Relaxed point defects in MgAsRb (P4/nmm)

Each is one defect in a periodic cell, named by the atoms that it adds and removes. Nearby atoms may have rearranged, and its site needn't be the most stable one. Unless it was free, the lattice is the bulk crystal's, which may come from another functional.

Li in place of one Mg atom (As16LiMg15Rb16, charge +1), loosely relaxed in r2SCAN:
48
Lattice="0 9.2099 -8.1067 9.2099 0 -8.1067 -9.2099 0 -8.1067" pbc="T T T"
Rb -1.155 8.061 -21.495
Rb 1.12 5.803 -19.148
As -5.671 7.946 -17.757
As -1.252 3.558 -17.744
As -1.138 8.092 -17.704
As 3.452 7.973 -17.635
Mg 0.83 3.781 -16.215
Mg -1.261 5.872 -16.217
Mg -3.431 8.042 -16.217
Mg 1.131 8.09 -16.196
Mg 5.769 8.052 -16.217
Mg 3.382 5.756 -16.043
As 1.498 1.446 -15.307
As 5.75 5.744 -14.776
As -3.482 5.749 -14.729
As 1.052 5.865 -14.69
Rb -5.724 8.096 -13.372
Rb 3.466 3.412 -13.329
Rb -5.759 3.464 -13.342
Rb -1.196 3.494 -13.283
Rb 3.467 8.1 -13.294
Rb -1.137 8.094 -13.225
Rb 5.73 5.747 -11.102
Rb -3.486 1.124 -10.954
Rb 5.722 1.143 -11.031
Rb 1.149 1.158 -10.983
Rb 1.162 5.711 -11.03
Rb -3.45 5.766 -10.937
As 3.435 3.41 -9.562
As -1.132 8.072 -9.55
As -1.224 3.451 -9.526
As -6.045 3.115 -9.019
Mg 8.066 1.229 -8.284
Mg 1.269 8.06 -8.298
Mg 3.476 5.745 -8.168
Li -5.416 0.813 -8.107
Mg -1.134 1.135 -8.054
Mg 3.47 1.141 -8.111
Mg 1.151 3.46 -8.111
Mg 5.734 3.48 -8.13
Mg -1.148 5.759 -8.111
Mg -3.45 3.343 -7.924
As 1.2 1.179 -6.658
As 5.848 1.159 -6.693
As 1.16 5.835 -6.695
As -3.337 1.073 -6.571
Rb -1.1 3.451 -5.19
Rb 1.199 1.145 -2.892

Li in place of one Mg atom (As36LiMg35Rb36, charge -1), relaxed in r2SCAN:
108
Lattice="0 13.8149 -8.1067 13.8149 0 -8.1067 -13.8149 0 -8.1067" pbc="T T T"
Rb 3.454 12.728 -21.484
Rb -1.145 12.665 -21.415
Rb -3.456 10.368 -19.119
Rb 1.159 10.377 -19.131
As -1.152 8.062 -17.66
As 3.454 8.088 -17.666
As -5.748 12.664 -17.653
As -1.146 12.664 -17.659
As 3.454 12.671 -17.663
As 8.054 12.664 -17.659
Mg -1.15 1.151 -16.182
Mg 1.191 3.413 -16.214
Mg -1.141 5.746 -16.214
Mg 3.454 5.755 -16.246
Mg -3.454 8.058 -16.214
Mg 1.155 8.06 -16.215
Mg 5.752 8.06 -16.215
Mg -5.766 10.372 -16.214
Mg -1.148 10.364 -16.214
Mg 3.454 10.37 -16.216
Mg 8.056 10.364 -16.214
Mg -12.623 12.703 -16.214
Mg -8.099 12.703 -16.214
Mg -3.451 12.667 -16.213
Mg 1.154 12.666 -16.214
Mg 5.753 12.666 -16.214
Mg 10.359 12.667 -16.213
As -3.483 1.15 -14.762
As -8.059 5.75 -14.768
As -3.457 5.756 -14.767
As 1.151 5.763 -14.774
As 5.757 5.763 -14.774
As -12.664 10.352 -14.774
As -8.058 10.352 -14.774
As -3.45 10.359 -14.767
As 1.151 10.365 -14.768
As 5.756 10.365 -14.768
As 10.358 10.359 -14.767
As 1.092 1.15 -14.748
Rb 3.454 3.388 -13.378
Rb -5.771 3.445 -13.297
Rb -1.145 3.45 -13.309
Rb 8.053 3.45 -13.309
Rb 3.454 8.049 -13.317
Rb -10.361 8.067 -13.316
Rb -5.762 8.06 -13.309
Rb -1.145 8.055 -13.309
Rb 8.053 8.055 -13.308
Rb 12.67 8.06 -13.309
Rb -5.762 12.665 -13.308
Rb -1.136 12.67 -13.297
Rb 3.454 12.658 -13.3
Rb 8.043 12.67 -13.297
Rb -3.462 1.151 -11.005
Rb 1.146 1.151 -11.021
Rb 5.761 1.151 -11.021
Rb -12.661 5.749 -11.012
Rb -8.061 5.749 -11.012
Rb 1.16 5.741 -11.024
Rb 5.748 5.741 -11.024
Rb -3.456 5.75 -11.012
Rb 10.363 5.75 -11.012
Rb -8.066 10.377 -11.024
Rb -3.451 10.367 -11.012
Rb 1.154 10.367 -11.012
Rb 5.754 10.368 -11.012
Rb -8.123 1.151 -10.943
As 3.454 3.447 -9.556
As -10.361 3.512 -9.574
As -1.146 3.454 -9.553
As 8.054 3.454 -9.553
As 3.454 8.03 -9.558
As -5.754 8.062 -9.554
As -1.152 8.056 -9.553
As 8.06 8.056 -9.553
As 3.454 12.605 -9.573
As -5.748 3.454 -9.547
As 12.656 3.454 -9.547
As -1.159 12.663 -9.547
Li -10.362 1.153 -8.108
Mg -5.757 1.151 -8.075
Mg -1.143 1.151 -8.105
Mg 3.454 1.151 -8.107
Mg 8.05 1.151 -8.105
Mg -8.098 3.413 -8.107
Mg -3.451 3.449 -8.106
Mg 10.359 3.449 -8.106
Mg 1.154 3.45 -8.107
Mg 5.753 3.45 -8.107
Mg -5.766 5.746 -8.107
Mg 3.454 5.748 -8.109
Mg -1.148 5.754 -8.107
Mg 8.056 5.754 -8.107
Mg -3.453 8.058 -8.107
Mg 1.156 8.055 -8.108
Mg 5.753 8.055 -8.108
Mg -1.141 10.371 -8.107
Mg 3.454 10.362 -8.139
As 1.158 1.15 -6.658
As 5.749 1.15 -6.658
As -3.424 1.15 -6.655
As -3.45 5.756 -6.66
As 1.152 5.75 -6.661
As -7.999 1.15 -6.641
Rb -1.136 3.445 -5.19
Rb 3.454 3.457 -5.193
Rb -3.445 1.151 -2.898
Rb 1.216 1.151 -2.837

Li in place of one Mg atom (As36LiMg35Rb36, atomic moments summing to 0.5 μB), relaxed in r2SCAN:
108
Lattice="0 13.8149 -8.1067 13.8149 0 -8.1067 -13.8149 0 -8.1067" pbc="T T T"
Rb 3.453 12.721 -21.481
Rb -1.152 12.66 -21.414
Rb -3.455 10.365 -19.121
Rb 1.161 10.375 -19.132
As -1.151 8.063 -17.657
As 3.454 8.086 -17.661
As -5.753 12.664 -17.654
As -1.147 12.665 -17.659
As 3.454 12.671 -17.663
As 8.054 12.665 -17.659
Mg -1.157 1.15 -16.197
Mg 1.184 3.422 -16.208
Mg -1.144 5.751 -16.216
Mg 3.455 5.763 -16.241
Mg -3.454 8.058 -16.212
Mg 1.154 8.063 -16.212
Mg 5.754 8.063 -16.211
Mg -5.763 10.367 -16.216
Mg -1.148 10.364 -16.215
Mg 3.454 10.371 -16.214
Mg 8.055 10.364 -16.215
Mg -12.633 12.693 -16.208
Mg -8.092 12.696 -16.208
Mg -3.451 12.665 -16.21
Mg 1.155 12.666 -16.211
Mg 5.753 12.666 -16.21
Mg 10.357 12.664 -16.211
As 1.095 1.15 -14.753
As -3.477 1.15 -14.766
As -8.059 5.75 -14.767
As -3.456 5.756 -14.77
As 1.151 5.761 -14.773
As 5.756 5.762 -14.771
As -12.664 10.355 -14.772
As -8.059 10.356 -14.773
As -3.451 10.36 -14.77
As 1.152 10.366 -14.768
As 5.756 10.366 -14.767
As 10.358 10.36 -14.77
Rb 3.454 3.395 -13.374
Rb -5.771 3.444 -13.294
Rb -1.152 3.455 -13.306
Rb 8.06 3.457 -13.307
Rb -10.362 8.063 -13.311
Rb -5.761 8.059 -13.306
Rb -1.147 8.059 -13.306
Rb 3.455 8.054 -13.31
Rb 8.053 8.059 -13.303
Rb 12.669 8.057 -13.304
Rb -5.755 12.662 -13.307
Rb -1.137 12.671 -13.294
Rb 3.454 12.661 -13.296
Rb 8.043 12.67 -13.294
Rb -3.458 1.153 -11.011
Rb 1.151 1.151 -11.026
Rb 5.756 1.152 -11.025
Rb 1.16 5.743 -11.026
Rb 5.746 5.744 -11.025
Rb -12.661 5.758 -11.013
Rb -8.059 5.758 -11.012
Rb -3.453 5.753 -11.017
Rb 10.361 5.753 -11.015
Rb -8.068 10.375 -11.026
Rb -3.454 10.365 -11.017
Rb 1.151 10.359 -11.013
Rb 5.754 10.359 -11.013
Rb -8.121 1.152 -10.946
As 3.454 3.448 -9.556
As -10.36 3.51 -9.565
As -1.147 3.454 -9.552
As 8.054 3.454 -9.552
As 3.453 8.031 -9.554
As -5.756 8.063 -9.55
As -1.151 8.056 -9.55
As 8.059 8.056 -9.55
As 3.452 12.607 -9.564
As -5.752 3.455 -9.549
As 12.66 3.455 -9.548
As -1.156 12.664 -9.549
Li -10.361 1.151 -8.116
Mg -5.75 1.153 -8.09
Mg -1.141 1.152 -8.111
Mg 3.454 1.151 -8.11
Mg 8.049 1.151 -8.111
Mg -8.089 3.425 -8.101
Mg -3.45 3.453 -8.104
Mg 1.155 3.451 -8.104
Mg 5.753 3.45 -8.104
Mg 10.358 3.451 -8.104
Mg 3.453 5.747 -8.108
Mg -5.763 5.752 -8.109
Mg -1.148 5.754 -8.108
Mg 8.055 5.754 -8.109
Mg -3.454 8.058 -8.105
Mg 1.153 8.054 -8.104
Mg 5.753 8.054 -8.105
Mg -1.145 10.367 -8.109
Mg 3.452 10.354 -8.135
As -3.43 1.151 -6.659
As 1.157 1.15 -6.657
As 5.751 1.15 -6.657
As 1.151 5.75 -6.66
As -3.451 5.756 -6.663
As -8.002 1.153 -6.646
Rb -1.136 3.445 -5.187
Rb 3.454 3.454 -5.187
Rb -3.449 1.151 -2.905
Rb 1.214 1.152 -2.839
